Relaxed point defects in CuGa2PO6 (C2)

Each is one defect in a periodic cell, named by the atoms that it adds and removes. Nearby atoms may have rearranged, and its site needn't be the most stable one. Unless it was free, the lattice is the bulk crystal's, which may come from another functional.

P in place of one O atom (Cu8Ga16O47P9, charge +1), loosely relaxed in r2SCAN:
80
Lattice="0 10.6676 0 0.0629 0 -11.4012 -8.9734 5.3338 -5.728" pbc="T T T"
P -8.264 6.15 -16.601
Ga -6.349 6.58 -15.342
Ga -6.586 11.997 -15.275
O -6.216 8.338 -14.814
O -6.466 13.747 -14.7
Cu -8.858 5.793 -14.372
Cu -8.895 11.107 -14.023
O -7.113 5.736 -13.838
O -7.086 10.987 -13.835
Ga -6.756 9.266 -13.319
Ga -6.822 14.701 -13.169
O -4.072 11.427 -12.664
O -8.284 8.498 -12.631
O -4.036 6.136 -12.549
O -8.445 14.091 -12.514
O -1.534 2.378 -11.983
O -5.45 9.405 -12.008
O -5.499 4.176 -11.899
O -1.128 6.874 -11.947
P -8.884 7.662 -11.494
P -4.431 10.444 -11.536
P -0.179 2.731 -11.365
P -4.472 5.206 -11.4
P 0.047 7.682 -11.405
O -3.149 9.711 -11.118
O -7.929 12.178 -10.964
O -3.236 4.443 -10.921
O -7.861 6.693 -10.911
O -0.462 8.594 -10.271
O -5.017 11.219 -10.341
O -0.411 3.653 -10.168
O -5.068 6.01 -10.237
Ga -2.038 9.372 -9.691
Ga -6.597 11.936 -9.692
Ga -2.052 4.256 -9.526
Ga -6.686 6.588 -9.506
O -6.258 13.626 -9.071
O -6.378 8.293 -8.912
O -1.673 11.017 -8.918
Cu -4.468 2.997 -8.782
O -1.7 5.816 -8.672
Cu -4.565 8.393 -8.742
Cu -8.891 10.91 -8.429
O -2.708 3.027 -8.347
O -2.799 8.465 -8.313
O -7.088 11.021 -8.173
O -7.242 5.539 -8.129
Ga -2.412 12.076 -7.58
Ga -6.74 14.537 -7.572
Ga -6.7 9.377 -7.464
Ga -2.468 6.898 -7.425
Cu -8.92 5.509 -7.176
O -4.095 6.186 -6.876
O -8.363 13.895 -6.851
O -3.976 11.47 -6.839
O -8.269 8.691 -6.717
O -1.024 1.443 -6.362
O -5.473 4.153 -6.236
O -5.343 9.468 -6.194
O -1.295 7.194 -6.028
P -4.37 5.124 -5.797
P -4.365 10.54 -5.674
P -0.001 7.905 -5.615
O -3.066 4.366 -5.547
O -7.924 12.044 -5.225
O -3.093 9.885 -5.129
O -0.448 3.257 -4.673
O -5.05 11.353 -4.567
O -4.805 5.808 -4.48
O -0.305 8.814 -4.418
Ga -2.02 4.003 -4.074
Ga -1.882 9.5 -3.757
Cu -4.708 3.075 -3.221
O -2.932 2.769 -3.109
Cu -4.482 8.366 -3.112
O -1.704 5.453 -3.022
O -2.715 8.242 -2.724
O -1.457 10.884 -2.639
Ga -2.475 6.654 -1.875
Ga -2.558 12.142 -1.906

P in place of one O atom (Cu8Ga16O47P9, charge -1), loosely relaxed in r2SCAN:
80
Lattice="0 10.6676 0 0.0629 0 -11.4012 -8.9734 5.3338 -5.728" pbc="T T T"
Ga -6.626 6.659 -15.336
Ga -6.414 12.085 -15.19
O -6.361 8.353 -14.597
O -6.135 13.703 -14.481
Cu -8.886 11.084 -14.323
O -7.362 5.7 -13.909
O -7.133 11.053 -13.852
Ga -6.922 9.352 -13.207
Ga -6.92 14.737 -13.224
O -4.048 11.297 -12.636
O -8.488 8.687 -12.463
O -8.461 13.995 -12.502
O -3.872 6.219 -12.34
O -1.269 1.719 -11.963
O -5.546 4.329 -11.994
O -0.963 6.866 -11.957
O -5.616 9.465 -11.892
P -4.485 10.404 -11.468
P -0.035 2.448 -11.429
P -4.439 5.172 -11.373
O -3.311 4.213 -10.965
O -3.302 9.542 -11.014
O -7.796 6.812 -10.939
O -7.86 12.123 -10.946
O -0.454 3.389 -10.288
O -0.473 8.65 -10.262
O -4.983 11.286 -10.308
O -4.998 5.912 -10.147
Ga -2.062 9.383 -9.651
Ga -2.03 4.065 -9.636
Ga -6.554 11.996 -9.63
Ga -6.578 6.667 -9.546
O -1.675 5.746 -9.027
O -1.914 11.069 -8.957
O -6.293 13.712 -9.047
O -6.256 8.346 -8.89
Cu -4.49 3.034 -8.736
Cu -0.146 0.398 -8.569
Cu -4.465 8.384 -8.58
Cu -8.94 5.698 -8.403
Cu -8.825 10.989 -8.445
O -2.715 3.02 -8.312
O -2.677 8.37 -8.253
O -7.139 5.681 -8.105
O -7.034 11.06 -8.126
Ga -2.333 6.698 -7.607
Ga -6.833 9.357 -7.473
Ga -2.411 12.083 -7.495
Ga -6.767 14.65 -7.537
O -3.892 5.805 -7.18
O -8.422 8.621 -6.872
O -3.986 11.386 -6.81
O -8.33 14.009 -6.794
O -5.377 3.995 -6.294
O -1.179 6.89 -6.168
O -1.141 1.529 -6.139
O -5.574 9.545 -6.124
P -4.194 4.931 -5.93
P -0.006 7.74 -5.662
P -4.444 10.475 -5.659
P -8.908 13.098 -5.699
P 0.019 2.401 -5.625
O -2.908 4.102 -5.634
O -8.069 6.757 -5.222
O -3.263 9.605 -5.221
O -7.794 12.21 -5.133
O -0.486 8.594 -4.477
O -4.938 11.335 -4.487
O -0.448 3.207 -4.405
P -4.524 6.081 -4.193
Ga -2.081 3.991 -3.945
Ga -2.05 9.365 -3.84
Cu -4.554 4.157 -3.224
O -1.626 5.54 -3.05
O -1.735 11.002 -3.103
Cu -4.562 8.241 -2.984
O -3.026 2.963 -2.772
O -2.746 8.35 -2.497
Ga -2.599 12.111 -1.921
Ga -2.386 6.689 -1.842

P in place of one Cu atom (Cu7Ga16O48P9, charge +2), loosely relaxed in r2SCAN:
80
Lattice="0 10.6676 0 0.0629 0 -11.4012 -8.9734 5.3338 -5.728" pbc="T T T"
Ga -6.568 6.754 -15.411
Ga -6.472 12.079 -15.307
O -6.305 13.785 -14.61
O -6.246 8.169 -14.35
Cu -4.519 3.126 -14.225
O -7.689 5.632 -14.058
Cu -4.44 8.252 -14.107
O -7.117 11.036 -13.948
Ga -7.041 14.658 -13.199
Ga -6.686 9.478 -13.133
O -3.887 5.966 -12.565
O -8.612 14.021 -12.551
O -3.927 11.392 -12.546
O -8.283 8.934 -12.32
O -1.129 1.578 -11.914
O -5.757 4.413 -11.947
O -1.057 6.85 -11.793
O -5.407 9.527 -11.793
P -4.496 5.129 -11.435
P -8.795 7.816 -11.443
P -4.325 10.526 -11.346
O -7.77 12.234 -11.008
O -3.464 4.098 -10.943
O -7.692 6.922 -10.939
O -3.084 9.775 -10.84
O -0.486 3.532 -10.502
O -4.896 6.032 -10.258
O -0.259 8.675 -10.262
O -4.883 11.398 -10.209
Ga -2.067 4.057 -9.711
Ga -1.834 9.268 -9.596
Ga -6.522 12.064 -9.641
Ga -6.445 6.719 -9.545
O -6.145 8.395 -8.907
O -6.181 13.715 -8.94
O -1.764 5.621 -8.834
Cu -4.391 3.023 -8.604
Cu -4.362 8.443 -8.576
O -1.329 10.884 -8.609
Cu -8.954 11.016 -8.631
Cu 0.046 5.668 -8.526
P -0.039 1.19 -8.389
O -2.583 2.879 -8.345
O -7.172 11.033 -8.277
O -7.214 5.702 -8.25
O -2.579 8.368 -8.209
Ga -6.916 14.695 -7.587
Ga -2.418 6.673 -7.483
Ga -6.85 9.393 -7.548
Ga -2.547 11.957 -7.518
O -8.457 8.6 -7.072
O -8.476 13.927 -6.962
O -4.05 6.086 -6.807
O -3.98 11.186 -6.811
O -0.623 1.448 -6.732
O -5.653 4.197 -6.243
O -1.142 6.788 -6.14
O -5.693 9.505 -6.095
P -8.894 13.071 -5.758
P -4.547 5.11 -5.725
P -0.029 7.728 -5.669
P -4.507 10.338 -5.607
O -3.377 4.23 -5.278
O -7.899 6.946 -5.295
O -7.725 12.188 -5.314
O -3.381 9.418 -5.155
O -0.826 2.947 -4.711
O -5.101 5.908 -4.512
O -0.513 8.567 -4.479
O -4.95 11.299 -4.5
Ga -2.142 4.031 -3.918
Ga -2.079 9.298 -3.821
O -1.807 11.018 -3.264
O -1.761 5.672 -3.226
Cu -0.019 0.397 -2.913
O -2.787 3.043 -2.533
O -2.705 8.325 -2.414
Ga -2.432 12.045 -1.883
Ga -2.341 6.651 -1.778
P -0.044 2.514 -0.135

P in place of one Cu atom (Cu7Ga16O48P9, charge +1, atomic moments summing to 0.7 μB), loosely relaxed in r2SCAN:
80
Lattice="0 10.6676 0 0.0629 0 -11.4012 -8.9734 5.3338 -5.728" pbc="T T T"
Ga -6.64 6.756 -15.385
Ga -6.446 12.135 -15.362
O -6.252 13.806 -14.597
O -6.267 8.136 -14.286
Cu -8.888 10.947 -14.332
Cu -4.472 3.114 -14.202
O -7.687 5.628 -14.097
Cu -4.456 8.226 -14.106
O -7.071 11.046 -14.036
Ga -7.035 14.707 -13.225
Ga -6.634 9.529 -13.143
O -3.875 5.981 -12.551
O -8.57 13.957 -12.591
O -3.881 11.368 -12.549
O -8.224 9.12 -12.266
O -1.109 1.491 -11.917
O -5.772 4.46 -11.938
O -1.077 6.924 -11.792
O -5.365 9.533 -11.785
P -8.653 7.917 -11.451
P -4.483 5.13 -11.429
P -4.304 10.547 -11.323
O -3.469 4.067 -10.979
O -7.783 12.242 -10.959
O -7.482 7.137 -10.911
O -3.086 9.822 -10.744
O -0.493 3.534 -10.596
O -0.288 8.757 -10.258
O -4.92 11.463 -10.257
O -4.828 6.007 -10.217
Ga -2.071 3.966 -9.733
Ga -6.545 12.04 -9.599
Ga -6.342 6.763 -9.499
Ga -1.815 9.383 -9.471
O -6.187 13.673 -8.864
O -1.737 5.515 -8.833
O -6.067 8.409 -8.791
Cu -4.383 2.929 -8.625
O -2.588 2.665 -8.533
Cu -4.292 8.481 -8.448
O -1.314 10.843 -8.386
P -0.107 1.202 -8.331
O -7.22 5.689 -8.326
O -7.212 10.995 -8.259
O -2.5 8.301 -8.191
Ga -6.92 14.725 -7.571
Ga -2.38 6.605 -7.515
Ga -6.907 9.363 -7.496
O -8.542 8.54 -7.182
O -4.222 10.832 -7.06
Ga -2.801 12.142 -7.088
O -8.509 14.013 -6.956
O -4.019 6.074 -6.795
O -0.354 1.514 -6.705
O -5.67 4.239 -6.222
O -1.099 6.718 -6.174
O -5.932 9.42 -5.917
P -4.556 5.141 -5.695
P -0.031 7.705 -5.7
P -4.659 10.257 -5.684
P -8.928 13.158 -5.748
O -7.842 6.992 -5.376
O -7.753 12.277 -5.319
O -3.408 4.245 -5.222
O -3.545 9.356 -5.144
O -0.726 2.979 -4.707
O -4.966 11.391 -4.686
O -0.584 8.578 -4.565
O -5.129 5.968 -4.516
Ga -2.097 4 -3.936
Ga -2.159 9.289 -3.901
O -1.818 10.99 -3.331
O -1.788 5.662 -3.23
Cu -0.017 0.377 -3.034
Cu -0.013 5.673 -2.9
O -2.732 3.005 -2.549
O -2.716 8.32 -2.46
Ga -2.391 11.998 -1.908
Ga -2.338 6.665 -1.784
P -0.052 2.481 -0.187

P in place of one Ga atom (Cu8Ga15O48P9, charge +2), loosely relaxed in r2SCAN:
80
Lattice="0 10.6676 0 0.0629 0 -11.4012 -8.9734 5.3338 -5.728" pbc="T T T"
P -8.899 13.143 -17.11
Ga -6.461 12.004 -15.362
P -6.594 6.68 -15.325
O -6.302 8.015 -14.632
O -6.149 13.627 -14.574
O -7.087 5.646 -14.303
Cu -4.469 8.299 -14.274
Cu -4.36 2.991 -14.178
O -7.159 10.85 -14.126
Ga -6.891 9.335 -13.217
Ga -6.817 14.628 -13.234
O -8.458 8.59 -12.669
O -3.928 6.051 -12.568
O -3.882 11.328 -12.562
O -8.461 14.124 -12.613
O -5.487 9.435 -12.058
O -5.652 4.362 -11.901
O -0.936 1.445 -11.836
O -1.089 6.907 -11.815
P -4.41 10.384 -11.471
P -8.916 13.169 -11.466
P -4.445 5.183 -11.408
P 0.059 2.461 -11.322
O -7.721 12.291 -11.072
O -7.809 6.908 -10.959
O -3.27 9.498 -10.971
O -3.328 4.237 -10.945
O -4.921 6.072 -10.251
O -5.012 11.218 -10.338
O -0.494 3.291 -10.185
O -0.397 8.701 -10.214
Ga -6.532 12.037 -9.663
Ga -6.527 6.751 -9.619
Ga -2.027 9.354 -9.607
Ga -2.111 4.057 -9.55
O -6.286 8.438 -8.959
O -6.25 13.707 -8.952
O -1.757 11.017 -8.89
O -1.8 5.7 -8.827
Cu 0.008 5.685 -8.601
Cu -8.924 5.758 -8.617
Cu -4.5 8.449 -8.609
Cu -8.925 11.095 -8.551
Cu 0.021 0.341 -8.526
Cu -4.485 3.049 -8.542
O -2.713 3.03 -8.155
O -7.148 5.75 -8.213
O -2.725 8.389 -8.217
O -7.148 11.079 -8.215
Ga -6.942 14.709 -7.591
Ga -2.416 6.762 -7.477
Ga -6.837 9.419 -7.519
Ga -2.438 12.001 -7.514
O -3.997 11.275 -6.856
O -8.502 14.03 -6.881
O -4.008 6.128 -6.69
O -8.342 8.618 -6.733
O -1.1 1.46 -6.229
O -5.703 4.291 -6.176
O -1.078 6.93 -6.216
O -5.654 9.531 -6.101
P -0.008 2.414 -5.746
P -4.601 5.184 -5.67
P -4.46 10.404 -5.679
O -7.791 12.255 -5.27
O -3.326 9.481 -5.226
O -7.741 6.885 -5.019
O -3.572 4.4 -4.914
O -0.571 3.36 -4.678
O -5.348 6.207 -4.596
O -0.428 8.68 -4.551
O -4.91 11.314 -4.518
Ga -2.028 9.364 -3.906
Ga -2.053 4.064 -3.825
O -1.729 5.727 -3.158
O -1.734 11.032 -3.221
O -2.74 8.376 -2.538
O -2.623 3.019 -2.437
Ga -2.382 6.752 -1.78
Ga -2.338 11.994 -1.792
